Relaxed structures: Pnna BiNbO4(010) on Fd-3m ZnCr2O4(111)

2 cells of BiNbO4(010) on 2 of ZnCr2O4(111), with [100] along [10-1]; the film is strained by +3.4% and +2.3% in the plane and −1.7% along its normal. The learned potential PET-MAD placed the film on the substrate, for up to three pairs of terminations. DFT then relaxed up to 6 Å on each side of the interface, with the rest of the substrate held and the rest of the film rigid, and the same atoms of each slab alone.

The interface (16 Bi, 32 Cr, 16 Nb, 128 O and 16 Zn atoms), relaxed in r2SCAN+rVV10:
208
Lattice="5.8641 0 0 -0.0701 10.1971 0 0 0 57.6" pbc="T T F"
O 5.233 8.032 7.225
Zn 5.697 6.668 8.435
Cr 4.554 9.121 8.445
Zn 1.64 0.892 9.262
O 3.168 10.058 9.381
O 0.268 5.208 9.544
O 5.789 10.15 9.531
O 1.576 2.715 9.61
O 4.422 2.58 9.691
O 1.437 7.649 9.784
O 4.448 7.759 9.795
Cr 0.04 3.511 10.424
Cr 4.555 0.925 10.689
Cr 2.942 8.467 10.722
Cr 2.971 3.265 10.755
Cr 1.333 6.044 10.853
Cr 0.021 8.537 10.852
O 1.609 4.336 11.665
O 4.461 4.139 11.795
O 4.41 9.461 11.751
O 3.169 1.748 11.906
O 5.846 1.849 11.853
O 2.799 6.896 11.914
O 1.524 9.264 11.88
O 0.125 6.954 12.032
Zn 4.387 5.942 12.528
Zn 1.53 0.914 12.561
Cr 4.547 2.618 13.099
Cr 1.54 7.726 13.177
Zn 1.574 4.322 13.689
Zn 4.46 9.435 13.721
O 4.502 1.076 14.382
O -0.018 3.402 14.411
O 3.16 3.383 14.382
O 1.535 6.175 14.382
O 0.193 8.481 14.382
O 2.88 8.501 14.411
O 1.57 0.914 14.497
O 4.467 6.012 14.497
Cr 0.105 1.768 15.539
Cr 3.037 1.768 15.539
Cr 4.486 4.317 15.539
Cr 0.07 6.866 15.539
Cr 3.002 6.866 15.539
Cr 1.519 9.415 15.539
O 4.504 2.621 16.581
O 1.537 7.72 16.581
O 0.228 0.133 16.667
O 2.915 0.152 16.695
O 1.572 2.459 16.695
O 3.125 5.231 16.667
O 5.812 5.251 16.695
O 4.469 7.557 16.695
Zn 1.536 4.306 17.338
Zn 4.433 9.405 17.338
Cr 1.554 0.904 17.937
Cr 4.451 6.003 17.937
Zn 4.468 2.6 18.537
Zn 1.501 7.699 18.537
O 0.193 1.656 19.18
O 2.88 1.676 19.208
O 4.432 4.448 19.18
O 3.09 6.754 19.18
O 5.777 6.774 19.208
O 1.465 9.546 19.18
O 1.5 4.285 19.294
O 4.397 9.384 19.294
Cr 0.07 0.041 20.336
Cr 3.002 0.041 20.336
Cr 1.519 2.59 20.336
Cr 0.035 5.139 20.336
Cr 2.967 5.139 20.336
Cr 4.416 7.689 20.336
O 1.537 0.895 21.378
O 4.434 5.993 21.378
O 4.469 0.732 21.492
O 0.158 3.504 21.464
O 2.845 3.524 21.492
O 1.502 5.831 21.492
O 3.055 8.603 21.464
O 5.742 8.623 21.492
Zn 1.469 7.672 22.122
Zn 4.433 2.582 22.172
Cr 1.477 4.276 22.747
Cr 4.375 9.377 22.703
Zn 1.562 0.921 23.339
Zn 4.435 5.961 23.332
O 4.313 7.809 23.916
O 5.73 10.146 23.911
O 1.506 2.745 24.014
O 0.137 5.022 24.008
O 2.803 5.082 23.998
O 3.081 10.19 23.965
O 1.419 7.634 24.062
O 4.418 2.574 24.154
Cr 5.791 8.488 25.04
Cr 4.626 0.859 25.084
Cr 2.968 3.575 25.139
Cr 2.882 8.555 25.062
Cr 0.044 3.412 25.216
Cr 1.426 5.979 25.192
O 1.33 9.287 26.036
O 4.367 9.409 26.076
O 1.51 4.288 26.161
O 0.016 1.714 26.304
O 4.391 4.121 26.281
O 0.056 6.911 26.282
O 2.768 7.004 26.335
Zn 4.356 5.886 27.068
Zn 1.401 0.665 27.388
Cr 1.44 7.879 27.428
O 2.309 9.38 28.196
Bi 4.288 8.802 28.442
Bi 5.28 2.786 28.497
O 1.428 1.989 28.846
O 4.702 0.682 29.01
O 4.582 5.967 28.978
O 1.666 6.994 29.054
O 3.44 3.661 30.076
O 0.298 3.952 30.184
O 0.293 9.068 30.379
O 3.442 8.739 30.464
Nb 2.071 2.608 30.707
Nb 4.86 5.292 30.714
Nb 1.938 7.552 30.805
Nb 5.038 0.138 30.979
O 3.163 1.204 31.305
O 0.281 1.532 31.409
O 3.097 6.168 31.407
O 0.219 6.529 31.434
O 1.745 3.435 32.462
O 4.614 4.352 32.551
O 1.687 8.455 32.612
O 4.665 9.631 32.749
Bi 5.578 2.788 33.678
Bi 2.659 4.977 33.682
Bi 5.543 7.886 33.678
Bi 2.624 10.076 33.682
O 3.638 3.433 34.811
O 0.713 4.317 34.82
O 3.603 8.531 34.811
O 0.678 9.416 34.82
O 2.024 1.324 35.904
O 4.958 1.335 35.873
O 1.989 6.422 35.904
O 4.923 6.434 35.873
Nb 0.263 0.077 36.537
Nb 0.228 5.175 36.537
Nb 3.177 2.625 36.558
Nb 3.142 7.724 36.558
O 2.008 3.881 37.224
O 4.936 3.876 37.192
O 1.973 8.98 37.224
O 4.901 8.974 37.192
O 0.724 0.882 38.285
O 3.662 1.769 38.276
O 0.688 5.981 38.285
O 3.627 6.867 38.276
Bi 2.664 0.236 39.416
Bi 5.609 2.431 39.412
Bi 2.629 5.335 39.416
Bi 5.574 7.529 39.412
O 4.617 0.894 40.547
O 1.69 1.79 40.54
O 4.582 5.992 40.547
O 1.655 6.889 40.54
O 0.366 3.882 41.611
O 3.298 3.896 41.642
O 0.331 8.981 41.611
O 3.263 8.994 41.642
Nb 5.094 0.041 42.271
Nb 2.145 2.589 42.293
Nb 5.059 5.14 42.271
Nb 2.11 7.688 42.293
O 0.385 1.345 42.919
O 0.35 6.444 42.919
O 3.317 1.335 42.953
O 3.282 6.434 42.953
O 1.67 3.439 44.018
O 4.603 4.341 44.024
O 1.635 8.538 44.018
O 4.567 9.439 44.024
Bi 5.578 2.788 45.149
Bi 5.543 7.886 45.149
Bi 2.659 4.977 45.153
Bi 2.624 10.076 45.153
O 3.623 3.381 46.209
O 3.588 8.479 46.209
O 0.678 4.324 46.32
O 0.643 9.423 46.32
O 1.941 1.391 47.327
O 1.906 6.489 47.327
O 4.905 1.374 47.35
O 4.87 6.473 47.35
Nb 3.265 2.48 47.97
Nb 3.23 7.579 47.97
Nb 0.212 0.056 48.062
Nb 0.177 5.154 48.062
O 2.115 3.949 48.591
O 4.829 3.927 48.612
O 2.08 9.047 48.591
O 4.794 9.025 48.612
O 3.48 1.633 49.686
O 3.445 6.731 49.686
O 0.756 0.66 49.812
O 0.721 5.759 49.812
Bi 2.566 4.999 50.36
Bi 2.531 10.098 50.36

The strained slab of Pnna BiNbO4(010) alone (16 Bi, 16 Nb and 64 O atoms), relaxed in r2SCAN+rVV10:
96
Lattice="5.8641 0 0 -0.0701 10.1971 0 0 0 35.84" pbc="T T F"
Bi 5.488 2.8 7.067
Bi 5.453 7.899 7.067
O 1.526 2.02 7.527
O 1.49 7.118 7.527
O 4.714 0.976 7.637
O 4.679 6.074 7.637
O 3.461 3.714 8.639
O 3.426 8.812 8.639
O 0.254 3.84 8.79
O 0.219 8.938 8.79
Nb 2.134 2.598 9.242
Nb 2.099 7.697 9.242
Nb 4.942 0.191 9.381
Nb 4.907 5.29 9.381
O 3.262 1.22 9.953
O 0.385 1.301 10.005
O 3.227 6.318 9.953
O 0.35 6.4 10.005
O 1.679 3.431 10.994
O 1.644 8.53 10.994
O 4.567 4.364 11.125
O 4.532 9.463 11.125
Bi 5.536 2.773 12.181
Bi 2.618 4.963 12.185
Bi 5.501 7.872 12.181
Bi 2.583 10.061 12.185
O 3.596 3.418 13.314
O 0.671 4.303 13.323
O 3.561 8.517 13.314
O 0.636 9.401 13.323
O 1.982 1.309 14.407
O 4.916 1.321 14.376
O 1.947 6.408 14.407
O 4.881 6.42 14.376
Nb 0.221 0.062 15.04
Nb 0.186 5.161 15.04
Nb 3.135 2.611 15.061
Nb 3.1 7.709 15.061
O 1.966 3.867 15.727
O 4.894 3.861 15.695
O 1.931 8.965 15.727
O 4.859 8.96 15.695
O 0.682 0.868 16.788
O 3.62 1.754 16.779
O 0.647 5.966 16.788
O 3.585 6.853 16.779
Bi 2.622 0.222 17.919
Bi 5.567 2.416 17.915
Bi 2.587 5.32 17.919
Bi 5.532 7.515 17.915
O 1.648 1.776 19.043
O 1.613 6.874 19.043
O 4.575 0.879 19.05
O 4.54 5.978 19.05
O 0.324 3.867 20.115
O 3.256 3.881 20.145
O 0.289 8.966 20.115
O 3.221 8.98 20.145
Nb 5.052 0.027 20.774
Nb 2.103 2.575 20.796
Nb 5.017 5.125 20.774
Nb 2.068 7.673 20.796
O 0.343 1.331 21.422
O 0.308 6.429 21.422
O 3.275 1.321 21.456
O 3.24 6.42 21.456
O 1.628 3.425 22.521
O 4.561 4.326 22.527
O 1.593 8.524 22.521
O 4.526 9.425 22.527
Bi 5.536 2.773 23.652
Bi 2.618 4.963 23.656
Bi 5.501 7.872 23.652
Bi 2.583 10.061 23.656
O 3.581 3.366 24.712
O 3.546 8.465 24.712
O 0.637 4.31 24.823
O 0.602 9.408 24.823
O 1.899 1.376 25.83
O 1.864 6.475 25.83
O 4.863 1.36 25.853
O 4.828 6.458 25.853
Nb 3.223 2.466 26.473
Nb 3.188 7.564 26.473
Nb 0.17 0.041 26.565
Nb 0.135 5.14 26.565
O 2.073 3.934 27.095
O 4.787 3.912 27.115
O 2.038 9.033 27.095
O 4.752 9.011 27.115
O 3.438 1.618 28.189
O 3.403 6.717 28.189
O 0.714 0.646 28.315
O 0.679 5.744 28.315
Bi 2.524 4.985 28.863
Bi 2.489 10.083 28.863

The interface (16 Bi, 32 Cr, 16 Nb, 128 O and 16 Zn atoms), relaxed in r2SCAN+rVV10:
208
Lattice="5.8641 0 0 -0.0701 10.1971 0 0 0 57.6" pbc="T T F"
O 0.058 9.345 7.199
Zn 1.468 9.624 8.381
Cr 4.679 9.455 8.451
O 3.112 10.088 9.221
Zn 4.53 6.019 9.376
O 4.503 7.901 9.629
O 0.239 5.099 9.711
O 2.951 5.098 9.698
O 1.54 7.857 9.746
O 0.04 0.064 9.782
O 4.553 2.707 9.851
Cr 1.589 6.083 10.575
Cr 4.622 1.05 10.793
Cr 3.173 3.622 10.838
Cr 3 8.611 10.757
Cr 0.026 3.643 10.869
Cr 0.09 8.624 10.865
O 1.604 4.24 11.763
O 4.399 9.502 11.787
O 3.19 1.887 11.882
O 0.224 6.989 11.927
O 2.877 6.978 11.903
O 0.03 1.939 11.983
O 1.566 9.312 11.974
O 4.515 4.251 12.084
Zn 1.618 0.969 12.589
Zn 4.483 6.139 12.626
Cr 4.515 2.629 13.223
Cr 1.561 7.716 13.18
Zn 1.569 4.321 13.759
Zn 4.46 9.427 13.779
O 4.502 1.076 14.443
O 3.16 3.383 14.443
O 1.535 6.175 14.443
O 0.193 8.481 14.443
O -0.018 3.402 14.472
O 2.88 8.501 14.472
O 1.57 0.914 14.558
O 4.467 6.012 14.558
Cr 0.105 1.768 15.6
Cr 3.037 1.768 15.6
Cr 4.486 4.317 15.6
Cr 0.07 6.866 15.6
Cr 3.002 6.866 15.6
Cr 1.519 9.415 15.6
O 4.504 2.621 16.642
O 1.537 7.72 16.642
O 0.228 0.133 16.728
O 3.125 5.231 16.728
O 2.915 0.152 16.756
O 1.572 2.459 16.756
O 5.812 5.251 16.756
O 4.469 7.557 16.756
Zn 1.536 4.306 17.399
Zn 4.433 9.405 17.399
Cr 1.554 0.904 17.998
Cr 4.451 6.003 17.998
Zn 4.468 2.6 18.598
Zn 1.501 7.699 18.598
O 0.193 1.656 19.241
O 4.432 4.448 19.241
O 3.09 6.754 19.241
O 1.465 9.546 19.241
O 2.88 1.676 19.269
O 5.777 6.774 19.269
O 1.5 4.285 19.355
O 4.397 9.384 19.355
Cr 0.07 0.041 20.397
Cr 3.002 0.041 20.397
Cr 1.519 2.59 20.397
Cr 0.035 5.139 20.397
Cr 2.967 5.139 20.397
Cr 4.416 7.689 20.397
O 1.537 0.895 21.439
O 4.434 5.993 21.439
O 0.158 3.504 21.525
O 3.055 8.603 21.525
O 4.469 0.732 21.553
O 2.845 3.524 21.553
O 1.502 5.831 21.553
O 5.742 8.623 21.553
Zn 4.434 2.58 22.202
Zn 1.466 7.679 22.203
Cr 1.476 4.292 22.776
Cr 4.398 9.369 22.799
Zn 1.528 0.781 23.382
Zn 4.383 5.953 23.416
O 1.469 2.694 23.931
O 0.088 4.965 24.05
O 4.409 7.815 24.042
O 3.054 10.118 24.042
O 2.787 5.016 24.066
O 5.729 10.129 24.052
O 4.393 2.586 24.175
O 1.443 7.633 24.16
Cr 0.101 3.242 25.148
Cr 4.457 0.901 25.23
Cr 2.817 3.288 25.162
Cr 1.415 5.902 25.184
Cr 0.025 8.517 25.206
Cr 2.924 8.506 25.172
O 1.446 4.207 26.187
O 2.781 6.798 26.229
O 4.402 9.389 26.162
O 0.001 1.757 26.27
O 3.075 1.817 26.257
O 0.121 6.908 26.438
O 1.53 9.194 26.421
Zn 1.625 1.037 27.246
Zn 4.332 6.46 27.465
Cr 1.726 7.607 27.592
O 3.452 7.977 28.328
Bi 5.034 9.382 28.324
Bi 0.46 4.29 28.666
O 4.24 5.164 28.876
O 1.004 6.466 29.029
O 0.936 1.33 29.067
O 3.751 0.439 29.198
O 2.102 3.694 30.131
O 5.248 3.308 30.307
O 5.066 8.403 30.413
O 1.932 8.742 30.409
Nb 3.546 4.735 30.745
Nb 0.59 1.914 30.839
Nb 0.571 7.213 30.873
Nb 3.287 9.847 30.911
O 2.498 6.161 31.327
O 5.37 5.774 31.375
O 5.242 0.714 31.512
O 2.316 1.061 31.577
O 3.785 3.874 32.502
O 0.894 2.913 32.621
O 0.809 7.889 32.704
O 3.72 9.031 32.666
Bi 2.85 2.302 33.723
Bi 5.796 4.491 33.718
Bi 2.815 7.4 33.723
Bi 5.761 9.589 33.718
O 4.796 2.962 34.86
O 1.872 3.846 34.851
O 4.761 8.06 34.86
O 1.837 8.945 34.851
O 0.587 0.845 35.913
O 3.52 0.857 35.944
O 0.552 5.944 35.913
O 3.485 5.955 35.944
Nb 5.282 2.103 36.577
Nb 2.332 4.654 36.599
Nb 5.247 7.202 36.577
Nb 2.297 9.752 36.599
O 0.573 3.403 37.232
O 0.538 8.502 37.232
O 3.502 3.398 37.264
O 3.467 8.496 37.264
O 1.883 0.412 38.317
O 4.821 1.298 38.325
O 1.848 5.51 38.317
O 4.786 6.397 38.325
Bi 2.88 1.944 39.457
Bi 5.765 4.848 39.453
Bi 2.845 7.043 39.457
Bi 5.73 9.947 39.453
O 3.854 0.39 40.58
O 0.928 1.286 40.588
O 3.819 5.489 40.58
O 0.893 6.385 40.588
O 2.212 3.383 41.683
O 5.144 3.397 41.652
O 2.177 8.482 41.683
O 5.109 8.495 41.652
Nb 0.45 2.139 42.311
Nb 3.364 4.69 42.333
Nb 0.415 7.237 42.311
Nb 3.329 9.788 42.333
O 2.227 0.845 42.993
O 5.16 0.835 42.959
O 2.192 5.944 42.993
O 5.125 5.933 42.959
O 0.907 2.938 44.065
O 3.84 3.839 44.059
O 0.872 8.037 44.065
O 3.805 8.938 44.059
Bi 2.85 2.302 45.194
Bi 5.796 4.491 45.189
Bi 2.815 7.4 45.194
Bi 5.761 9.589 45.189
O 1.887 3.898 46.249
O 1.852 8.997 46.249
O 4.831 2.954 46.36
O 4.796 8.053 46.36
O 0.639 0.806 47.391
O 3.604 0.789 47.367
O 0.604 5.904 47.391
O 3.569 5.888 47.367
Nb 2.245 4.799 48.011
Nb 2.21 9.898 48.011
Nb 5.333 2.124 48.102
Nb 5.298 7.223 48.102
O 3.395 3.33 48.632
O 3.36 8.429 48.632
O 0.68 3.352 48.653
O 0.645 8.451 48.653
O 2.064 0.548 49.727
O 2.029 5.646 49.727
O 4.788 1.52 49.852
O 4.753 6.619 49.852
Bi 2.943 2.28 50.401
Bi 2.908 7.378 50.401
